Relaxed structures from a DFT study of these cases:
- HfCl4 adsorbed on a full inhibitor layer of 1,2,4-triazole (bound by triazole → C2H2N3* + ½ H2; 5.4 per nm²) on bare Cu(111)
- the reaction HfCl4 → HfCl3* + Cl* at a full inhibitor layer of 1,2,4-triazole (bound by triazole → C2H2N3* + ½ H2; 5.4 per nm²) on bare Cu(111)
- the reaction [C2H2N3]* + HfCl4 → Cl* + [C2H2N3]HfCl3* at a full inhibitor layer of 1,2,4-triazole (bound by triazole → C2H2N3* + ½ H2; 5.4 per nm²) on bare Cu(111)
- HfCl4 adsorbed on a full inhibitor layer of 1,2,4-triazole (bound by triazole → C2H2N3* + ½ H2; 5.4 per nm²), less one molecule per cell, on bare Cu(111)
- the reaction HfCl4 → HfCl3* + Cl* at a full inhibitor layer of 1,2,4-triazole (bound by triazole → C2H2N3* + ½ H2; 5.4 per nm²), less one molecule per cell, on bare Cu(111)

They can include metastable forms and reference structures, such as a clean host or a free molecule. Learned potentials proposed many of the starting structures, and made any amorphous part.

A slab (C14Cu108H14N21), relaxed in r2SCAN+rVV10 with the first 54 atoms held:
157
Lattice="13.0813 0 0 -6.5407 11.3288 0 0 0 25" pbc="T T F"
Cu 2.907 0 6
Cu 7.267 0 6
Cu 11.628 0 6
Cu 0.727 1.259 6
Cu 5.087 1.259 6
Cu 9.448 1.259 6
Cu -1.454 2.518 6
Cu 2.907 2.518 6
Cu 7.267 2.518 6
Cu 0.727 3.776 6
Cu 5.087 3.776 6
Cu 9.448 3.776 6
Cu -1.454 5.035 6
Cu 2.907 5.035 6
Cu 7.267 5.035 6
Cu -3.634 6.294 6
Cu 0.727 6.294 6
Cu 5.087 6.294 6
Cu -1.454 7.553 6
Cu 2.907 7.553 6
Cu 7.267 7.553 6
Cu -3.634 8.811 6
Cu 0.727 8.811 6
Cu 5.087 8.811 6
Cu -5.814 10.07 6
Cu -1.453 10.07 6
Cu 2.907 10.07 6
Cu 1.454 0 8.056
Cu 5.814 0 8.056
Cu 10.174 0 8.056
Cu -0.727 1.259 8.056
Cu 3.634 1.259 8.056
Cu 7.994 1.259 8.056
Cu 1.454 2.518 8.056
Cu 5.814 2.518 8.056
Cu 10.174 2.518 8.056
Cu -0.727 3.776 8.056
Cu 3.634 3.776 8.056
Cu 7.994 3.776 8.056
Cu -2.907 5.035 8.056
Cu 1.454 5.035 8.056
Cu 5.814 5.035 8.056
Cu -0.727 6.294 8.056
Cu 3.634 6.294 8.056
Cu 7.994 6.294 8.056
Cu -2.907 7.553 8.056
Cu 1.454 7.553 8.056
Cu 5.814 7.553 8.056
Cu -5.087 8.811 8.056
Cu -0.727 8.811 8.056
Cu 3.634 8.811 8.056
Cu -2.907 10.07 8.056
Cu 1.454 10.07 8.056
Cu 5.814 10.07 8.056
Cu 8.726 0.002 10.077
Cu 2.171 1.253 10.099
Cu 6.532 1.257 10.081
Cu -0.037 2.498 10.082
Cu 4.34 2.525 10.12
Cu 2.177 3.739 10.093
Cu 6.519 3.742 10.138
Cu -0.02 5.039 10.133
Cu 4.367 5.015 10.079
Cu 8.737 5.012 10.103
Cu -2.182 6.285 10.07
Cu 2.166 6.264 10.08
Cu 6.55 6.287 10.082
Cu 0.022 7.535 10.118
Cu 4.348 7.554 10.08
Cu -2.203 8.819 10.112
Cu 2.151 8.801 10.086
Cu 6.518 8.765 10.124
Cu -4.37 10.035 10.074
Cu -0.017 10.037 10.143
Cu 4.381 10.053 10.143
Cu -2.184 11.303 10.085
Cu 6.513 11.305 10.074
Cu 10.888 1.244 10.169
Cu 8.711 2.501 10.158
Cu 10.889 3.759 10.157
Cu 8.716 7.538 10.168
Cu 5.066 6.279 12.048
Cu -1.426 7.594 12.028
Cu 7.258 10.032 12.046
Cu 7.264 0.004 12.063
Cu 0.709 1.204 12.068
Cu 5.044 1.246 12.054
Cu 0.73 3.742 12.067
Cu 2.908 5.003 12.068
Cu 7.262 5.031 12.065
Cu -3.58 6.306 12.141
Cu 2.897 7.516 12.055
Cu 2.886 10.035 12.065
Cu -3.678 11.296 12.064
Cu 9.477 1.175 12.197
Cu 2.832 2.422 12.21
Cu 7.154 2.517 12.203
Cu -1.438 2.578 12.194
Cu 9.361 3.703 12.191
Cu 5.074 3.838 12.228
Cu -1.415 5.096 12.172
Cu 0.771 6.211 12.211
Cu 7.298 7.484 12.209
Cu -3.672 8.8 12.212
Cu 5.012 8.767 12.233
Cu 0.74 8.853 12.236
Cu -1.421 10.122 12.216
Cu 5.104 11.23 12.217
N -2.561 5.474 13.832
N 12.077 0.581 14.018
N 8.754 1.239 14.031
N 7.543 1.894 14.03
N -1.101 1.954 14.026
N 9.706 4.37 14.026
N 3.375 2.71 14.07
N 4.342 3.694 14.058
N 1.017 6.83 14.055
N 6.678 7.59 14.073
N 0.861 8.199 14.094
N 5.436 8.188 14.078
N -3.292 9.369 14.059
N -2.067 10.003 14.067
C -2.372 6.004 15.059
C 12.507 0.245 15.241
C -0.729 2.335 15.25
H -1.77 6.888 15.221
C 8.883 0.725 15.256
C 7.037 1.721 15.254
C 2.957 2.627 15.336
C 4.417 4.139 15.317
C 9.477 4.325 15.332
C 1.339 6.465 15.3
C 6.827 7.06 15.29
C 4.934 7.965 15.297
C -3.764 9.492 15.304
C -1.903 10.449 15.314
C 1.093 8.547 15.362
H 6.13 10.547 15.533
H 9.753 0.16 15.557
H 6.086 2.135 15.555
H -0.713 3.371 15.557
H 5.084 4.932 15.623
H 1.539 5.439 15.577
H 7.721 6.531 15.59
H 3.954 8.304 15.6
H -4.715 9.083 15.605
H -1.019 10.983 15.631
H 2.201 1.926 15.659
H 1.038 9.57 15.706
H 8.871 3.562 15.796
N 7.84 1.002 16.049
N -0.399 1.303 16.037
N -3 5.322 16.009
N 3.581 3.496 16.141
N 5.772 7.279 16.084
N 1.39 7.502 16.142
N -2.93 10.149 16.114

A slab (C14Cl4Cu108H14HfN21), relaxed in r2SCAN+rVV10 with the first 54 atoms held:
162
Lattice="13.0813 0 0 -6.5407 11.3288 0 0 0 27.5" pbc="T T F"
Cu 2.907 0 6
Cu 7.267 0 6
Cu 11.628 0 6
Cu 0.727 1.259 6
Cu 5.087 1.259 6
Cu 9.448 1.259 6
Cu -1.454 2.518 6
Cu 2.907 2.518 6
Cu 7.267 2.518 6
Cu 0.727 3.776 6
Cu 5.087 3.776 6
Cu 9.448 3.776 6
Cu -1.454 5.035 6
Cu 2.907 5.035 6
Cu 7.267 5.035 6
Cu -3.634 6.294 6
Cu 0.727 6.294 6
Cu 5.087 6.294 6
Cu -1.454 7.553 6
Cu 2.907 7.553 6
Cu 7.267 7.553 6
Cu -3.634 8.811 6
Cu 0.727 8.811 6
Cu 5.087 8.811 6
Cu -5.814 10.07 6
Cu -1.453 10.07 6
Cu 2.907 10.07 6
Cu 1.454 0 8.055
Cu 5.814 0 8.055
Cu 10.174 0 8.055
Cu -0.727 1.259 8.055
Cu 3.634 1.259 8.055
Cu 7.994 1.259 8.055
Cu 1.454 2.518 8.055
Cu 5.814 2.518 8.055
Cu 10.174 2.518 8.055
Cu -0.727 3.776 8.055
Cu 3.634 3.776 8.055
Cu 7.994 3.776 8.055
Cu -2.907 5.035 8.055
Cu 1.454 5.035 8.055
Cu 5.814 5.035 8.055
Cu -0.727 6.294 8.055
Cu 3.634 6.294 8.055
Cu 7.994 6.294 8.055
Cu -2.907 7.553 8.055
Cu 1.454 7.553 8.055
Cu 5.814 7.553 8.055
Cu -5.087 8.811 8.055
Cu -0.727 8.811 8.055
Cu 3.634 8.811 8.055
Cu -2.907 10.07 8.055
Cu 1.454 10.07 8.055
Cu 5.814 10.07 8.055
Cu 6.559 1.244 10.116
Cu 10.883 1.223 10.071
Cu 2.16 1.255 10.134
Cu 0.002 2.488 10.088
Cu 4.343 2.51 10.1
Cu 8.701 2.537 10.147
Cu 6.526 3.739 10.114
Cu 2.195 3.756 10.119
Cu 10.876 3.757 10.108
Cu -0.002 5.012 10.052
Cu 4.36 5.027 10.053
Cu 8.739 5.021 10.122
Cu -2.194 6.271 10.086
Cu 2.192 6.272 10.145
Cu 6.551 6.29 10.068
Cu 0.003 7.536 10.091
Cu 4.315 7.567 10.134
Cu -2.208 8.824 10.115
Cu 2.151 8.772 10.122
Cu 6.512 8.767 10.113
Cu -4.383 10.038 10.07
Cu 4.371 10.055 10.131
Cu -2.178 11.303 10.08
Cu 2.151 11.307 10.078
Cu 6.514 11.327 10.112
Cu 8.714 7.541 10.17
Cu -0.015 10.053 10.177
Cu 5.081 1.239 12.043
Cu 11.593 2.477 12.043
Cu 5.105 6.3 12.019
Cu -1.471 7.543 12.026
Cu 7.228 10.042 12.034
Cu -3.654 11.282 12.046
Cu 9.422 1.243 12.059
Cu 0.753 3.699 12.061
Cu 5.103 3.81 12.114
Cu -1.437 4.996 12.074
Cu 2.961 5.039 12.143
Cu 7.27 5.024 12.056
Cu 0.709 6.24 12.084
Cu 2.869 10.04 12.057
Cu 0.745 1.205 12.212
Cu 2.911 2.394 12.227
Cu 7.227 2.574 12.234
Cu -3.613 6.289 12.175
Cu 7.268 7.483 12.203
Cu -3.693 8.801 12.206
Cu 0.682 8.778 12.196
Cu 5.018 8.822 12.223
Cu -1.449 10.082 12.222
Cu 0.754 11.289 12.198
Cu 4.986 11.304 12.198
Cu 9.462 3.734 12.314
Cu 2.893 7.513 12.309
N 3.869 4.281 13.802
N 11.901 0.585 14.03
Cl 0.107 4.776 13.968
N -3.434 9.559 14.035
N 7.461 0.571 14.063
N 0.083 1.135 14.076
N 7.233 1.927 14.103
N 3.342 3.034 14.087
N -3.355 5.871 14.096
N 6.683 7.667 14.085
N 0.951 8.36 14.124
N 5.563 8.467 14.087
N -2.177 10.136 14.088
N 9.794 4.507 14.313
N 2.064 7.553 14.27
C 4.449 4.7 14.946
H 4.948 5.657 15.022
C -2.686 6.452 15.069
C 0.148 8.082 15.134
C -4.092 10.035 15.102
C 11.355 0.833 15.221
H -2.605 7.523 15.161
C -2.184 10.898 15.186
C 7.752 0.22 15.318
C 0.196 1.665 15.294
H -0.781 8.603 15.293
H -5.115 9.766 15.322
C 7.394 2.284 15.378
C 3.64 2.813 15.365
C 10.494 4.35 15.419
C 1.845 6.835 15.358
C 6.878 7.321 15.36
C 5.178 8.545 15.362
H 5.214 0.149 15.495
H 10.349 0.531 15.476
H 1.081 2.184 15.624
H 1.438 10.53 15.593
H 7.259 3.299 15.718
H 2.523 6.093 15.746
H 7.689 6.681 15.669
H 4.316 9.115 15.67
N -3.347 10.856 15.848
H 3.354 1.907 15.881
H 10.74 3.396 15.865
N 4.323 3.825 15.934
N -2.173 5.546 15.931
N 0.649 7.121 15.936
N 12.177 1.499 16.04
N 7.716 1.252 16.169
N 5.968 7.849 16.188
Hf -0.623 5.877 17.478
Cl 1.366 4.688 17.752
Cl -1.019 7.913 18.499
Cl -1.892 4.487 18.847

A slab (C14Cl4Cu108H14HfN21), relaxed in r2SCAN+rVV10 with the first 54 atoms held:
162
Lattice="13.0813 0 0 -6.5407 11.3288 0 0 0 27.5" pbc="T T F"
Cu 2.907 0 6
Cu 7.267 0 6
Cu 11.628 0 6
Cu 0.727 1.259 6
Cu 5.087 1.259 6
Cu 9.448 1.259 6
Cu -1.454 2.518 6
Cu 2.907 2.518 6
Cu 7.267 2.518 6
Cu 0.727 3.776 6
Cu 5.087 3.776 6
Cu 9.448 3.776 6
Cu -1.454 5.035 6
Cu 2.907 5.035 6
Cu 7.267 5.035 6
Cu -3.634 6.294 6
Cu 0.727 6.294 6
Cu 5.087 6.294 6
Cu -1.454 7.553 6
Cu 2.907 7.553 6
Cu 7.267 7.553 6
Cu -3.634 8.811 6
Cu 0.727 8.811 6
Cu 5.087 8.811 6
Cu -5.814 10.07 6
Cu -1.453 10.07 6
Cu 2.907 10.07 6
Cu 1.454 0 8.055
Cu 5.814 0 8.055
Cu 10.174 0 8.055
Cu -0.727 1.259 8.055
Cu 3.634 1.259 8.055
Cu 7.994 1.259 8.055
Cu 1.454 2.518 8.055
Cu 5.814 2.518 8.055
Cu 10.174 2.518 8.055
Cu -0.727 3.776 8.055
Cu 3.634 3.776 8.055
Cu 7.994 3.776 8.055
Cu -2.907 5.035 8.055
Cu 1.454 5.035 8.055
Cu 5.814 5.035 8.055
Cu -0.727 6.294 8.055
Cu 3.634 6.294 8.055
Cu 7.994 6.294 8.055
Cu -2.907 7.553 8.055
Cu 1.454 7.553 8.055
Cu 5.814 7.553 8.055
Cu -5.087 8.811 8.055
Cu -0.727 8.811 8.055
Cu 3.634 8.811 8.055
Cu -2.907 10.07 8.055
Cu 1.454 10.07 8.055
Cu 5.814 10.07 8.055
Cu 13.055 0 10.112
Cu 6.56 1.244 10.115
Cu 10.882 1.224 10.07
Cu 2.159 1.256 10.137
Cu 0.001 2.489 10.087
Cu 4.342 2.512 10.1
Cu 8.701 2.537 10.145
Cu 6.525 3.74 10.113
Cu 2.195 3.756 10.116
Cu 10.877 3.757 10.109
Cu -0.002 5.013 10.05
Cu 4.361 5.027 10.051
Cu 8.739 5.022 10.118
Cu -2.193 6.271 10.084
Cu 2.192 6.273 10.143
Cu 6.551 6.291 10.067
Cu 0.004 7.537 10.088
Cu 4.316 7.567 10.133
Cu -2.208 8.826 10.112
Cu 2.152 8.773 10.119
Cu 6.513 8.767 10.111
Cu -4.383 10.039 10.069
Cu 4.371 10.055 10.129
Cu -2.178 11.306 10.078
Cu 2.151 11.308 10.078
Cu 8.715 7.542 10.169
Cu -0.015 10.055 10.176
Cu 5.083 1.243 12.041
Cu 11.594 2.476 12.045
Cu 5.106 6.301 12.019
Cu -1.471 7.547 12.021
Cu 7.227 10.044 12.033
Cu -3.654 11.284 12.045
Cu 9.421 1.244 12.058
Cu 0.755 3.701 12.059
Cu 5.105 3.814 12.117
Cu -1.437 4.995 12.076
Cu 2.961 5.039 12.136
Cu 7.273 5.026 12.053
Cu 0.711 6.243 12.084
Cu 2.869 10.04 12.055
Cu 0.744 1.207 12.217
Cu 2.91 2.395 12.229
Cu 7.23 2.576 12.231
Cu -3.613 6.286 12.173
Cu 7.269 7.484 12.203
Cu -3.692 8.8 12.204
Cu 0.685 8.78 12.19
Cu 5.018 8.821 12.223
Cu -1.449 10.085 12.22
Cu 0.755 11.292 12.202
Cu 4.986 11.302 12.195
Cu 9.462 3.734 12.311
Cu 2.894 7.512 12.308
N 3.881 4.283 13.797
N 11.886 0.598 14.023
Cl 0.107 4.789 13.965
N -3.442 9.569 14.034
N 7.448 0.578 14.072
N 0.066 1.149 14.08
N 7.221 1.935 14.1
N 3.342 3.042 14.089
N -3.344 5.877 14.091
N 6.682 7.667 14.085
N 0.954 8.369 14.115
N 5.565 8.469 14.087
N -2.192 10.162 14.083
N 9.805 4.517 14.329
N 2.058 7.553 14.279
C 4.419 4.727 14.952
H 4.915 5.685 15.026
C -2.679 6.475 15.056
H -2.598 7.547 15.13
C 0.139 8.11 15.122
C -4.112 10.059 15.087
C 11.326 0.849 15.207
C -2.216 10.948 15.163
C 7.708 0.234 15.335
C 0.165 1.683 15.297
H -0.785 8.643 15.266
H -5.132 9.782 15.308
C 7.351 2.298 15.377
C 3.593 2.849 15.381
C 10.503 4.378 15.44
C 1.821 6.847 15.373
C 6.885 7.333 15.361
C 5.188 8.561 15.363
H 5.172 0.216 15.466
H 10.319 0.544 15.453
H 1.047 2.202 15.636
H 1.386 10.546 15.622
H 7.21 3.315 15.709
H 7.697 6.695 15.672
H 4.331 9.137 15.673
H 2.488 6.103 15.775
N -3.383 10.906 15.819
H 3.293 1.953 15.906
H 10.749 3.431 15.901
N -2.168 5.583 15.934
N 0.623 7.153 15.939
N 12.14 1.518 16.034
N 4.256 3.875 15.953
N 7.652 1.27 16.181
N 5.983 7.871 16.192
Hf -0.667 5.974 17.511
Cl 1.308 4.781 17.841
Cl -1.078 8.056 18.434
Cl -1.978 4.648 18.905
